Relaxed structures from a DFT study of O at the Σ3 (111)[1-10] symmetric tilt grain boundary in fcc Rh

They can include metastable forms and reference structures, such as a clean host or a free molecule. Learned potentials proposed many of the starting structures, and made any amorphous part.

A slab (ORh144, net moment 5 μB), relaxed in r2SCAN with the first 12 atoms held:
145
Lattice="8.0623 4.6548 0 -8.0623 4.6548 0 0 0 37.06" pbc="T T F"
Rh -0.671 1.163 19.633
Rh -4.702 3.491 19.633
Rh -2.015 3.491 19.633
Rh 0.672 3.491 19.633
Rh 3.36 3.491 19.633
Rh 6.047 3.491 19.633
Rh -6.046 5.818 19.633
Rh -3.359 5.818 19.633
Rh -0.671 5.818 19.633
Rh 2.016 5.818 19.633
Rh 4.704 5.818 19.633
Rh 0.672 8.146 19.633
Rh -0.681 1.158 6.508
Rh 2.006 1.158 6.508
Rh -4.713 3.485 6.508
Rh -2.025 3.485 6.508
Rh 0.662 3.486 6.508
Rh 3.35 3.485 6.508
Rh 6.037 3.485 6.508
Rh -3.369 5.813 6.508
Rh -0.682 5.813 6.508
Rh 2.006 5.813 6.508
Rh 4.693 5.813 6.508
Rh 0.662 8.14 6.508
Rh -2.022 1.936 8.661
Rh 0.665 1.936 8.661
Rh 3.353 1.935 8.661
Rh -6.053 4.263 8.661
Rh -3.366 4.263 8.661
Rh -0.679 4.263 8.661
Rh 2.009 4.263 8.661
Rh 4.696 4.263 8.661
Rh 7.384 4.263 8.661
Rh -2.022 6.59 8.661
Rh 0.665 6.59 8.661
Rh 3.353 6.59 8.661
Rh 0.665 0.384 10.84
Rh -3.366 2.711 10.84
Rh -0.679 2.711 10.84
Rh 2.009 2.711 10.84
Rh 4.696 2.711 10.84
Rh -4.71 5.039 10.84
Rh -2.023 5.039 10.84
Rh 0.665 5.039 10.84
Rh 3.353 5.038 10.84
Rh 6.04 5.039 10.84
Rh -0.679 7.366 10.84
Rh 2.009 7.366 10.84
Rh -0.678 1.16 13.045
Rh 2.01 1.16 13.045
Rh -4.709 3.487 13.045
Rh -2.022 3.487 13.046
Rh 0.666 3.487 13.045
Rh 3.353 3.487 13.046
Rh 6.041 3.487 13.045
Rh -3.365 5.815 13.046
Rh -0.678 5.815 13.046
Rh 2.01 5.815 13.046
Rh 4.697 5.815 13.046
Rh 0.666 8.142 13.045
Rh -2.02 1.937 15.243
Rh 0.668 1.937 15.242
Rh 3.355 1.937 15.243
Rh -6.051 4.264 15.242
Rh -3.363 4.264 15.242
Rh -0.676 4.264 15.242
Rh 2.011 4.264 15.243
Rh 4.699 4.264 15.243
Rh 7.386 4.264 15.242
Rh -2.02 6.592 15.243
Rh 0.668 6.591 15.243
Rh 3.355 6.592 15.242
Rh 0.67 0.387 17.43
Rh -3.361 2.714 17.431
Rh -0.673 2.714 17.431
Rh 2.013 2.714 17.432
Rh 4.701 2.714 17.431
Rh -4.705 5.041 17.431
Rh -2.017 5.041 17.431
Rh 0.67 5.042 17.431
Rh 3.357 5.041 17.431
Rh 6.045 5.041 17.431
Rh -0.674 7.369 17.432
Rh 2.014 7.369 17.432
Rh -3.358 2.715 21.834
Rh -0.671 2.716 21.837
Rh 2.017 2.716 21.837
Rh -7.39 5.042 21.831
Rh -4.701 5.042 21.837
Rh -2.015 5.042 21.835
Rh 0.673 5.043 21.834
Rh 3.36 5.042 21.835
Rh 6.047 5.042 21.837
Rh -3.359 7.369 21.834
Rh -0.672 7.369 21.837
Rh 2.018 7.369 21.837
Rh -2.013 1.937 24.024
Rh 0.672 1.937 24.023
Rh -6.048 4.266 24.023
Rh -3.359 4.265 24.025
Rh -0.671 4.266 24.025
Rh 2.015 4.266 24.025
Rh 4.703 4.265 24.025
Rh -4.705 6.591 24.024
Rh -2.016 6.593 24.025
Rh 0.672 6.596 24.024
Rh 3.36 6.593 24.025
Rh -0.67 8.921 24.023
Rh -0.678 1.165 26.229
Rh -4.705 3.489 26.234
Rh -2.018 3.493 26.227
Rh 0.671 3.488 26.234
Rh 3.361 3.492 26.227
Rh -6.042 5.819 26.229
Rh -3.356 5.817 26.227
Rh -0.675 5.813 26.227
Rh 2.017 5.813 26.227
Rh 4.698 5.816 26.227
Rh -2.016 8.144 26.234
Rh 0.671 8.138 26.229
Rh -3.363 2.716 28.397
Rh -0.669 2.704 28.415
Rh 2.012 2.703 28.417
Rh -7.391 5.04 28.369
Rh -4.714 5.043 28.417
Rh -2.017 5.041 28.41
Rh 0.672 5.036 28.397
Rh 3.359 5.04 28.41
Rh 6.057 5.043 28.416
Rh -3.355 7.371 28.397
Rh -0.665 7.376 28.416
Rh 2.009 7.376 28.415
Rh -2.058 1.96 30.55
Rh 0.668 1.982 30.639
Rh -6.01 4.24 30.639
Rh -3.363 4.272 30.563
Rh -0.679 4.258 30.561
Rh 2.019 4.259 30.563
Rh 4.704 4.271 30.563
Rh 0.67 6.545 30.55
Rh -4.665 6.614 30.551
Rh -2.01 6.59 30.563
Rh 3.35 6.59 30.561
Rh -0.709 8.898 30.637
O -7.389 5.042 31.803

A slab (ORh144, net moment 3.6 μB), relaxed in r2SCAN with the first 12 atoms held:
145
Lattice="8.0623 4.6548 0 -8.0623 4.6548 0 0 0 37.06" pbc="T T F"
Rh -0.671 1.163 19.633
Rh -4.702 3.491 19.633
Rh -2.015 3.491 19.633
Rh 0.672 3.491 19.633
Rh 3.36 3.491 19.633
Rh 6.047 3.491 19.633
Rh -6.046 5.818 19.633
Rh -3.359 5.818 19.633
Rh -0.671 5.818 19.633
Rh 2.016 5.818 19.633
Rh 4.704 5.818 19.633
Rh 0.672 8.146 19.633
Rh -0.678 1.16 6.508
Rh 2.009 1.16 6.507
Rh -4.709 3.487 6.508
Rh -2.022 3.487 6.507
Rh 0.665 3.487 6.508
Rh 3.353 3.487 6.508
Rh 6.04 3.487 6.508
Rh -3.366 5.814 6.508
Rh -0.678 5.814 6.508
Rh 2.009 5.814 6.507
Rh 4.697 5.814 6.508
Rh 0.666 8.142 6.508
Rh -2.019 1.937 8.661
Rh 0.668 1.937 8.661
Rh 3.356 1.937 8.661
Rh -6.05 4.264 8.661
Rh -3.363 4.264 8.661
Rh -0.676 4.264 8.661
Rh 2.012 4.264 8.661
Rh 4.7 4.264 8.661
Rh 7.387 4.264 8.661
Rh -2.019 6.592 8.661
Rh 0.668 6.592 8.661
Rh 3.356 6.592 8.661
Rh 0.668 0.385 10.839
Rh -3.363 2.712 10.839
Rh -0.676 2.713 10.839
Rh 2.012 2.712 10.839
Rh 4.699 2.712 10.839
Rh -4.707 5.04 10.839
Rh -2.02 5.04 10.839
Rh 0.668 5.04 10.839
Rh 3.355 5.04 10.839
Rh 6.043 5.04 10.839
Rh -0.676 7.367 10.839
Rh 2.012 7.367 10.839
Rh -0.676 1.161 13.045
Rh 2.012 1.161 13.045
Rh -4.707 3.488 13.045
Rh -2.019 3.489 13.045
Rh 0.668 3.489 13.045
Rh 3.356 3.489 13.045
Rh 6.043 3.489 13.045
Rh -3.363 5.816 13.045
Rh -0.675 5.816 13.045
Rh 2.012 5.816 13.045
Rh 4.699 5.816 13.045
Rh 0.668 8.143 13.045
Rh -2.018 1.938 15.242
Rh 0.67 1.938 15.242
Rh 3.357 1.938 15.242
Rh -6.049 4.265 15.242
Rh -3.362 4.265 15.242
Rh -0.674 4.265 15.242
Rh 2.013 4.265 15.242
Rh 4.701 4.265 15.242
Rh 7.388 4.265 15.242
Rh -2.018 6.593 15.242
Rh 0.67 6.592 15.242
Rh 3.357 6.593 15.242
Rh 0.671 0.387 17.431
Rh -3.36 2.715 17.431
Rh -0.672 2.714 17.432
Rh 2.015 2.714 17.431
Rh 4.702 2.714 17.432
Rh -4.704 5.042 17.431
Rh -2.016 5.042 17.431
Rh 0.671 5.042 17.431
Rh 3.359 5.042 17.431
Rh 6.046 5.042 17.431
Rh -0.673 7.369 17.431
Rh 2.015 7.37 17.432
Rh 0.671 0.387 21.84
Rh -3.359 2.715 21.834
Rh -0.671 2.715 21.835
Rh 2.016 2.716 21.839
Rh 4.703 2.715 21.835
Rh -4.701 5.042 21.839
Rh -2.015 5.042 21.834
Rh 0.672 5.043 21.834
Rh 3.36 5.043 21.833
Rh 6.047 5.042 21.834
Rh -0.672 7.37 21.834
Rh 2.016 7.37 21.834
Rh -2.013 1.936 24.023
Rh 0.672 1.938 24.027
Rh 3.358 1.938 24.027
Rh -6.047 4.267 24.027
Rh -3.36 4.266 24.023
Rh -0.669 4.265 24.023
Rh 2.015 4.266 24.023
Rh 4.699 4.265 24.023
Rh 7.39 4.266 24.023
Rh -2.019 6.591 24.023
Rh 0.671 6.597 24.023
Rh 3.359 6.597 24.023
Rh -0.676 1.168 26.238
Rh 2.014 1.162 26.232
Rh -4.708 3.485 26.238
Rh -2.028 3.496 26.211
Rh 0.665 3.489 26.238
Rh 3.363 3.488 26.237
Rh 6.056 3.495 26.211
Rh -3.359 5.822 26.237
Rh -0.674 5.817 26.227
Rh 2.014 5.804 26.211
Rh 4.701 5.817 26.227
Rh 0.674 8.139 26.238
Rh 0.671 0.387 28.401
Rh -3.354 2.714 28.401
Rh -0.661 2.707 28.425
Rh 2.014 2.714 28.401
Rh 4.689 2.706 28.426
Rh -4.705 5.041 28.401
Rh -2.014 5.037 28.401
Rh 0.674 5.046 28.401
Rh 3.355 5.046 28.401
Rh 6.043 5.036 28.401
Rh -0.679 7.369 28.401
Rh 2.014 7.383 28.425
Rh -2.008 1.924 30.558
Rh 3.379 1.95 30.647
Rh 0.643 1.954 30.648
Rh -6.048 4.234 30.648
Rh -3.311 4.235 30.554
Rh 7.335 4.234 30.555
Rh -0.66 4.262 30.556
Rh 2.012 4.324 30.554
Rh 4.684 4.262 30.558
Rh -2.028 6.579 30.558
Rh 0.663 6.607 30.558
Rh 3.362 6.606 30.556
O 2.009 1.159 31.842
